Relaxed structures: Fm-3m Ca(111) on Pm-3m ThRh3(111)

7 cells of Ca(111) on 3 of ThRh3(111), with [2-31] along [1-21]; the film is strained by −3.5% and −3.5% in the plane and +0.6% along its normal. The learned potential PET-MAD placed the film on the substrate, for up to three pairs of terminations. DFT then relaxed up to 6 Å on each side of the interface, with the rest of the substrate held and the rest of the film rigid, and the same atoms of each slab alone.

The interface (Ca28Rh45Th15), relaxed in r2SCAN+rVV10:
88
Lattice="0 10.0303 0 -8.6865 -5.0152 0 0 0 35.84" pbc="T T F"
Th -5.793 3.34 7.113
Th -0.002 3.34 7.113
Th -2.897 8.356 7.113
Rh -7.197 -4.153 7.283
Rh -5.79 -1.719 7.284
Rh -7.272 0.85 7.283
Rh -4.302 0.862 7.283
Rh -1.481 0.85 7.283
Rh -8.685 3.297 7.284
Rh -2.894 3.297 7.284
Rh -4.376 5.865 7.283
Rh -1.406 5.878 7.283
Rh -7.26 -2.496 9.545
Rh -4.325 -2.495 9.542
Th -5.79 0 9.53
Rh -2.897 -0.026 9.549
Rh -7.22 2.52 9.542
Rh -4.364 2.519 9.545
Rh -1.429 2.52 9.542
Th -8.685 5.015 9.53
Rh -5.792 4.989 9.549
Th -2.894 5.015 9.53
Rh -0.001 4.989 9.549
Rh -1.469 7.534 9.545
Th -5.791 -3.343 11.881
Rh -7.239 -0.836 11.881
Rh -4.343 -0.836 11.881
Rh -1.448 -0.836 11.881
Rh -5.791 1.672 11.881
Th -2.896 1.672 11.881
Rh 0 1.672 11.881
Rh -7.239 4.179 11.881
Rh -4.343 4.179 11.881
Rh -1.448 4.179 11.881
Rh -2.896 6.687 11.881
Th 0 6.687 11.881
Rh -7.245 -4.176 14.225
Rh -5.789 -1.684 14.197
Rh -7.235 0.835 14.185
Rh -4.33 0.84 14.198
Rh -1.433 0.818 14.211
Rh -8.675 3.348 14.225
Rh -2.899 3.35 14.218
Rh -4.318 5.846 14.207
Rh -1.45 5.838 14.217
Th -5.784 3.349 14.287
Th -0.003 3.34 14.285
Th -2.885 8.351 14.284
Th -5.788 0 16.466
Th -8.685 -5.015 16.594
Rh -4.439 -2.555 16.584
Rh -7.245 -2.499 16.622
Rh -2.896 -0.001 16.612
Rh -8.681 0.11 16.581
Rh -7.236 2.504 16.61
Rh -4.255 2.452 16.596
Rh -1.479 2.483 16.58
Th -2.892 5.012 16.602
Rh -5.792 5.056 16.582
Rh -1.418 7.509 16.589
Ca -5.506 3.365 18.87
Ca -0.171 3.592 18.871
Ca -3.031 8.099 18.872
Ca -6.113 -3.466 18.974
Ca -2.631 1.462 18.973
Ca -8.643 2.012 18.968
Ca -5.797 -0.002 19.875
Ca -2.904 5.029 21.621
Ca -0.334 2.175 22.393
Ca -6.668 4.229 22.383
Ca -1.716 8.682 22.386
Ca -5.335 -2.225 22.608
Ca -7.966 0.727 22.607
Ca -4.097 1.526 22.611
Ca -7.436 -1.43 25.716
Ca -3.713 -0.714 25.716
Ca -6.195 2.152 25.716
Ca -2.472 2.869 25.716
Ca -8.677 5.018 25.716
Ca -4.954 5.734 25.716
Ca -1.231 6.451 25.716
Ca -7.027 -3.574 28.891
Ca -5.786 0.008 28.891
Ca -2.064 0.725 28.891
Ca -8.268 2.874 28.891
Ca -4.545 3.59 28.891
Ca -0.823 4.307 28.891
Ca -3.305 7.172 28.891

The strained slab of Fm-3m Ca(111) alone (Ca28), relaxed in r2SCAN+rVV10:
28
Lattice="0 10.0303 0 -8.6865 -5.0152 0 0 0 23.04" pbc="T T F"
Ca -7.038 -3.556 6.74
Ca -5.798 0.026 6.741
Ca -2.074 0.74 6.747
Ca -3.315 7.191 6.749
Ca -8.279 2.891 6.754
Ca -4.556 3.609 6.752
Ca -0.834 4.324 6.751
Ca -5.381 -2.136 9.905
Ca -7.859 0.731 9.907
Ca -4.138 1.447 9.904
Ca -0.415 2.161 9.906
Ca -6.62 4.314 9.907
Ca -2.896 5.029 9.911
Ca -1.659 8.611 9.912
Ca -7.452 -1.427 13.125
Ca -3.729 -0.711 13.125
Ca -0.006 0.006 13.125
Ca -6.211 2.155 13.125
Ca -2.488 2.871 13.125
Ca -4.97 5.737 13.125
Ca -1.247 6.454 13.125
Ca -7.043 -3.571 16.3
Ca -5.802 0.011 16.3
Ca -2.079 0.727 16.3
Ca -8.284 2.877 16.3
Ca -4.561 3.593 16.3
Ca -0.838 4.309 16.3
Ca -3.32 7.175 16.3
